Relaxed structures: Fm-3m Li2Te(111) on F-43m ZnSe(111)B

3 cells of Li2Te(111) on 4 of ZnSe(111)B, with [11-2] along [10-1]; the film is strained by +0.5% and +0.5% in the plane and −0.2% along its normal. The learned potential PET-MAD placed the film on the substrate, for up to three pairs of terminations. DFT then relaxed up to 6 Å on each side of the interface, with the rest of the substrate held and the rest of the film rigid, and the same atoms of each slab alone.

The interface (30 Li, 28 Se, 15 Te and 28 Zn atoms), relaxed in r2SCAN+rVV10:
101
Lattice="7.9828 0 0 3.9914 6.9133 0 0 0 53.76" pbc="T T F"
Zn 7.977 2.47 7.414
Zn 6.133 5.679 7.41
Zn 9.837 5.685 7.412
Se 0.002 0.001 7.525
Se 3.99 0.205 7.482
Se 2.165 3.359 7.481
Se 5.807 3.357 7.479
Zn 3.992 0.012 9.928
Zn 2.005 3.452 9.929
Zn 5.976 3.452 9.927
Zn 0.001 0.002 10.011
Se 1.999 1.155 10.791
Se 5.983 1.155 10.791
Se 3.99 4.605 10.791
Se 7.981 4.609 10.772
Zn 1.996 1.152 13.229
Zn 5.987 1.152 13.229
Zn 3.991 4.609 13.229
Zn 7.983 4.609 13.229
Se 3.991 2.304 14.044
Se 7.983 2.304 14.044
Se 5.987 5.761 14.044
Se 9.979 5.761 14.044
Zn 3.991 2.304 16.488
Zn 7.983 2.304 16.488
Zn 5.987 5.761 16.488
Zn 9.979 5.761 16.488
Se 0 0 17.303
Se 3.991 0 17.303
Se 1.996 3.457 17.303
Se 5.987 3.457 17.303
Zn 0 0 19.747
Zn 3.991 0 19.747
Zn 1.996 3.457 19.747
Zn 5.987 3.457 19.747
Se 1.996 1.152 20.562
Se 5.987 1.152 20.562
Se 3.991 4.609 20.562
Se 7.983 4.609 20.562
Zn 1.996 1.152 23.006
Zn 5.987 1.152 23.006
Zn 3.991 4.609 23.006
Zn 7.983 4.609 23.006
Se 3.991 2.312 23.82
Se 7.972 2.299 23.819
Se 5.994 5.753 23.822
Se 9.977 5.76 23.793
Zn 9.981 5.763 26.224
Zn 8.045 2.236 26.251
Zn 3.905 2.284 26.253
Zn 6.019 5.842 26.255
Se 4.028 0.023 27.109
Se 5.985 3.449 27.075
Se 9.938 3.475 27.104
Se 3.998 6.867 27.105
Li 4.439 0.758 29.412
Zn 5.976 3.417 29.439
Li 9.046 3.419 29.389
Li 4.417 6.067 29.385
Te 7.189 1.296 30.764
Te 3.526 3.409 30.762
Te 7.197 5.53 30.765
Li 1.975 1.101 31.616
Li 9.963 5.71 31.622
Li 5.971 3.412 32.058
Li 7.281 1.13 33.586
Li 3.339 3.405 33.585
Li 7.283 5.686 33.587
Te 1.976 1.102 34.488
Te 9.96 5.71 34.489
Te 5.968 3.406 34.67
Li 4.638 1.101 35.48
Li 8.629 3.405 35.48
Li 4.638 5.709 35.48
Li 1.977 1.101 37.349
Li 5.968 3.405 37.349
Li 9.96 5.709 37.349
Te 4.638 1.101 38.283
Te 8.629 3.405 38.283
Te 4.638 5.709 38.283
Li 7.299 1.101 39.217
Li 3.308 3.405 39.217
Li 7.299 5.709 39.217
Li 4.638 1.101 41.086
Li 8.629 3.405 41.086
Li 4.638 5.709 41.086
Te 7.299 1.101 42.02
Te 3.308 3.405 42.02
Te 7.299 5.709 42.02
Li 1.973 1.101 42.95
Li 5.965 3.405 42.95
Li 9.956 5.71 42.95
Li 7.305 1.103 44.802
Li 3.314 3.408 44.802
Li 7.305 5.712 44.802
Te 1.981 1.102 45.759
Te 5.972 3.407 45.759
Te 9.963 5.711 45.759
Li 4.641 1.104 46.412
Li 8.633 3.409 46.412
Li 4.641 5.713 46.412

The strained slab of Fm-3m Li2Te(111) alone (30 Li and 15 Te atoms), relaxed in r2SCAN+rVV10:
45
Lattice="7.9828 0 0 3.9914 6.9133 0 0 0 30.24" pbc="T T F"
Li 4.64 1.094 7.013
Li 8.633 3.398 7.014
Li 4.642 5.703 7.014
Te 7.301 1.092 7.655
Te 3.31 3.397 7.655
Te 7.301 5.702 7.656
Li 1.979 1.095 8.614
Li 5.97 3.398 8.613
Li 9.96 5.704 8.614
Li 7.295 1.09 10.458
Li 3.307 3.4 10.457
Li 7.291 5.704 10.461
Te 1.974 1.095 11.397
Te 5.966 3.399 11.397
Te 9.957 5.704 11.396
Li 4.634 1.097 12.295
Li 8.626 3.402 12.295
Li 4.634 5.706 12.295
Li 1.973 1.097 14.164
Li 5.965 3.402 14.164
Li 9.956 5.706 14.164
Te 4.634 1.097 15.098
Te 8.626 3.402 15.098
Te 4.634 5.706 15.098
Li 7.295 1.097 16.032
Li 3.304 3.402 16.032
Li 7.295 5.706 16.032
Li 4.634 1.097 17.901
Li 8.626 3.402 17.901
Li 4.634 5.706 17.901
Te 7.295 1.097 18.835
Te 3.304 3.402 18.835
Te 7.295 5.706 18.835
Li 1.969 1.098 19.765
Li 5.961 3.402 19.765
Li 9.952 5.707 19.765
Li 7.301 1.1 21.617
Li 3.31 3.405 21.617
Li 7.301 5.709 21.617
Te 1.977 1.099 22.573
Te 5.968 3.404 22.573
Te 9.96 5.708 22.573
Li 4.637 1.101 23.227
Li 8.629 3.405 23.227
Li 4.637 5.71 23.227

The interface (30 Li, 28 Se, 15 Te and 28 Zn atoms), relaxed in r2SCAN+rVV10:
101
Lattice="7.9828 0 0 3.9914 6.9133 0 0 0 56" pbc="T T F"
Se 10.002 5.747 7.465
Zn 9.971 3.72 9.002
Zn 8.248 6.752 8.979
Zn 11.763 6.795 9.066
Se 2.001 1.152 9.571
Zn 5.991 3.465 9.924
Se 5.976 1.155 10.157
Se 3.986 4.602 10.164
Se 7.988 4.608 10.166
Zn 1.999 1.153 12.213
Zn 5.988 1.159 12.573
Zn 3.997 4.606 12.576
Zn 7.979 4.607 12.579
Se 3.991 2.304 13.296
Se 7.983 2.304 13.296
Se 5.987 5.761 13.296
Se 9.979 5.761 13.296
Zn 3.991 2.304 15.741
Zn 7.983 2.304 15.741
Zn 5.987 5.761 15.741
Zn 9.979 5.761 15.741
Se 0 0 16.555
Se 3.991 0 16.555
Se 1.996 3.457 16.555
Se 5.987 3.457 16.555
Zn 0 0 19
Zn 3.991 0 19
Zn 1.996 3.457 19
Zn 5.987 3.457 19
Se 1.996 1.152 19.814
Se 5.987 1.152 19.814
Se 3.991 4.609 19.814
Se 7.983 4.609 19.814
Zn 1.996 1.152 22.259
Zn 5.987 1.152 22.259
Zn 3.991 4.609 22.259
Zn 7.983 4.609 22.259
Se 3.991 2.304 23.073
Se 7.983 2.304 23.073
Se 5.987 5.761 23.073
Se 9.979 5.761 23.073
Zn 3.999 2.324 25.517
Zn 7.963 2.301 25.517
Zn 6.005 5.744 25.517
Zn 9.981 5.762 25.511
Se 3.983 0.022 26.348
Se 9.962 3.436 26.346
Se 5.986 3.455 26.294
Se 4.018 6.909 26.345
Zn 5.983 3.453 28.731
Zn 9.952 3.949 28.724
Zn 11.557 6.643 28.722
Zn 8.424 6.686 28.727
Se 6.027 1.219 29.722
Se 4.03 4.54 29.72
Se 7.898 4.603 29.716
Li 7.207 1.138 32.21
Li 3.358 3.551 32.209
Li 7.372 5.676 32.208
Te 1.989 1.15 32.676
Te 5.979 3.454 33.051
Te 9.972 5.759 33.077
Li 4.62 1.147 33.906
Li 8.658 3.428 33.905
Li 4.663 5.784 33.906
Li 1.989 1.148 35.703
Li 5.979 3.453 35.81
Li 9.971 5.757 35.817
Te 4.626 1.15 36.71
Te 8.651 3.43 36.709
Te 4.664 5.776 36.71
Li 7.311 1.147 37.639
Li 3.32 3.451 37.639
Li 7.312 5.756 37.639
Li 4.651 1.147 39.508
Li 8.642 3.451 39.508
Li 4.651 5.756 39.508
Te 7.311 1.147 40.442
Te 3.32 3.451 40.442
Te 7.312 5.756 40.442
Li 1.99 1.147 41.377
Li 5.981 3.451 41.377
Li 9.973 5.756 41.377
Li 7.311 1.147 43.245
Li 3.32 3.451 43.245
Li 7.312 5.756 43.245
Te 1.99 1.147 44.179
Te 5.981 3.451 44.179
Te 9.973 5.756 44.179
Li 4.647 1.147 45.109
Li 8.638 3.451 45.109
Li 4.647 5.756 45.109
Li 1.996 1.149 46.961
Li 5.987 3.454 46.961
Li 9.979 5.758 46.961
Te 4.654 1.149 47.918
Te 8.646 3.453 47.918
Te 4.654 5.757 47.918
Li 7.315 1.151 48.571
Li 3.323 3.455 48.571
Li 7.315 5.759 48.571
